Relaxed surfaces of CaSc4Rh5 (P4/mmm)

Miller indices refer to the conventional cell with roughly a = 3.2 Å, c = 16.5 Å. A slab's termination, or an adsorbate's site, needn't be the most stable one. Unless it was free, the lattice is the bulk crystal's, which may come from another functional.

A (001) slab (2 Ca, 10 Rh and 8 Sc atoms), relaxed in r2SCAN:
20
Lattice="4.5662 0 0 0 4.5662 0 0 0 31.4602" pbc="T T F"
Ca 0 0 7.683
Rh 2.283 0 9.491
Rh 0 2.283 9.491
Sc 2.283 2.283 10.791
Sc 0 0 10.953
Rh 2.283 0 12.572
Rh 0 2.283 12.572
Sc 0 0 14.15
Sc 2.283 2.283 14.085
Rh 2.283 0 15.73
Rh 0 2.283 15.73
Sc 2.283 2.283 17.31
Sc 0 0 17.375
Rh 2.283 0 18.888
Rh 0 2.283 18.888
Sc 2.283 2.283 20.508
Sc 0 0 20.669
Rh 2.283 0 21.969
Rh 0 2.283 21.969
Ca 2.283 2.283 23.778

A (001) slab (1 Ca, 5 Rh and 4 Sc atoms), relaxed in r2SCAN with the first 4 atoms held:
10
Lattice="3.2288 0 0 0 3.2288 0 0 0 29.5064" pbc="T T F"
Sc 0 0 12.167
Rh 1.614 1.614 13.776
Sc 0 0 15.385
Rh 1.614 1.614 16.943
Rh 1.614 1.614 7.687
Sc 0 0 8.942
Rh 1.614 1.614 10.64
Sc 0 0 18.598
Rh 1.614 1.614 20.103
Ca 0 0 21.91
